Relaxed structures: Pnma Sb2Se3(101) on Fm-3m CeO2(110)

1 cell of Sb2Se3(101) on 3 of CeO2(110), with [010] along [1-10]; the film is strained by −2.6% and −3.9% in the plane and +2.7% along its normal. The learned potential PET-MAD placed the film on the substrate, for up to three pairs of terminations. DFT then relaxed up to 6 Å on each side of the interface, with the rest of the substrate held and the rest of the film rigid, and the same atoms of each slab alone.

The strained slab of Pnma Sb2Se3(101) alone (24 Sb and 36 Se atoms), relaxed in r2SCAN+rVV10:
60
Lattice="3.8341 0 0 0 16.2665 0 0 0 40.32" pbc="T T F"
Se 3.011 1.948 6.804
Se 1.093 15.141 8.137
Se 1.091 11.694 8.352
Sb 1.094 1.489 8.522
Sb 3.008 9.993 8.927
Se 1.092 7.588 10.024
Sb 3.01 14.327 9.99
Sb 3.009 5.458 10.685
Se 3.01 0.412 11.019
Se 1.092 3.643 11.528
Se 3.009 10.532 11.497
Se 1.093 13.636 12.233
Sb 1.091 8.668 12.37
Se 3.009 6.548 13.034
Sb 1.091 16.062 13.131
Sb 1.094 4.185 14.143
Se 3.011 2.365 14.377
Sb 3.009 12.777 14.68
Se 3.009 15.427 15.036
Se 3.007 9.666 15.216
Se 1.092 12.739 16.536
Se 1.092 6.971 16.711
Sb 1.091 9.617 17.07
Se 1.087 3.764 17.378
Sb 3.007 1.951 17.612
Sb 3.01 6.336 18.62
Se 1.088 15.969 18.646
Sb 3.008 13.82 19.263
Se 3.007 8.778 19.494
Se 1.094 12.001 20.087
Se 3.009 2.512 20.248
Se 1.093 5.736 20.827
Sb 1.093 0.691 21.067
Sb 1.091 8.175 21.707
Se 3.009 14.805 21.683
Sb 1.094 12.564 22.719
Se 3.011 10.745 22.953
Sb 3.009 4.89 23.256
Se 3.009 7.54 23.612
Se 3.007 1.779 23.792
Se 1.092 4.852 25.112
Se 1.092 15.35 25.287
Sb 1.091 1.73 25.646
Se 1.087 12.143 25.954
Sb 3.007 10.33 26.188
Se 1.088 8.082 27.222
Sb 3.01 14.715 27.196
Sb 3.003 5.924 27.891
Se 3.011 0.903 28.051
Se 1.091 4.053 28.722
Se 3.006 10.925 28.807
Se 1.097 14.122 29.303
Sb 1.087 9.112 29.608
Se 3.007 6.974 30.249
Sb 1.095 0.228 30.3
Sb 1.086 4.591 31.312
Sb 3.016 13.101 31.794
Se 3.004 2.887 31.895
Se 3.013 15.73 32.178
Se 1.099 12.606 33.505
